Computed properties of TlInZnSiTe4 (I222)

TlInZnSiTe4 was derived from Tl2ZnSiTe4 (I-42m; itself a constructed crystal) by replacing 50% of the Tl by In in an ordered pattern.

Method
We optimised the atoms and lattice with plane-wave r2SCAN in our DFT code, keeping the symmetry. For comparison we relaxed it with the hybrid HSE06 (our DFT code), PBEsol (our DFT code) and the hybrid r2SCANh+SOC (our DFT code).

Computing times, on virtual CPUs of a shared AMD EPYC server
Method | k-points | One run
r2SCAN (our DFT code) | 5×5×5 | 79 s on 1 CPU
r2SCAN (GPAW) | 5×5×5 | not given
PBEsol (our DFT code) | 5×5×5 | 43 s on 1 CPU
SCAN (GPAW) | 5×5×5 | not given
r2SCANh+SOC (our DFT code) | 3×3×3 | 5.7 min on 6 CPUs
HSE06 (our DFT code) | 3×3×3 | 90 s on 1 CPU
One run is the wall time to compute the 8-atom cell from scratch, at fixed geometry with those k-points, plus any analysis of its bands, orbitals and charges, which differs between methods. Semilocal runs correct the energies, forces and stresses of r2SCANh+SOC (our DFT code) and HSE06 (our DFT code) for a coarse k-mesh, and a single run's time leaves them out.

The r2SCANh+SOC k-mesh misses a band edge, which was reached by a step of 0.54 eV along the r2SCAN bands. r2SCANh is a global hybrid on r2SCAN. The HSE06 k-mesh is coarse, which can put its gap about 0.1 eV off.

Structure
The crystal is orthorhombic (I222). Its primitive cell in POSCAR format:
TlInZnSiTe4
1.0
-4.2902 4.2562 3.3891
4.2902 -4.2562 3.3891
4.2902 4.2562 -3.3891
Si Zn Te In Tl
1 1 4 1 1
Direct
0.5 0.5 0
0 0 0
0.8985 0.8977 0.3285
0.4309 0.1023 0.0009
0.5691 0.57 0.6715
0.1015 0.43 0.9991
0 0.5 0.5
0.5 0 0.5

Zn has 4 Te at 2.68 Å; Si has 4 Te at 2.54 Å.

Stability
At 0 K, r2SCAN finds a vibration that is very soft or unstable, though local-orbital vdW-DF-cx in the program SIESTA finds no imaginary vibration at the zone centre.

Properties
Property | r2SCAN | HSE06 | PBEsol | r2SCANh+SOC
Band gap (eV) | 0.44 | 0.58 | 0.00 | 0.55
Formation energy (eV/atom) | −0.308 | −0.320 | −0.210 | n/a
Volume per atom (Å³) | 30.94 | 30.91 | 28.58 | 30.83
Harmonic-mean electron mass (m_e) | 0.459 | 0.417 | n/a | n/a
Harmonic-mean hole mass (m_e) | 0.47 | 0.42 | n/a | n/a

In r2SCAN the gap is nearly direct; the valence edge is mainly Te p; the conduction edge is mainly In p and Tl p.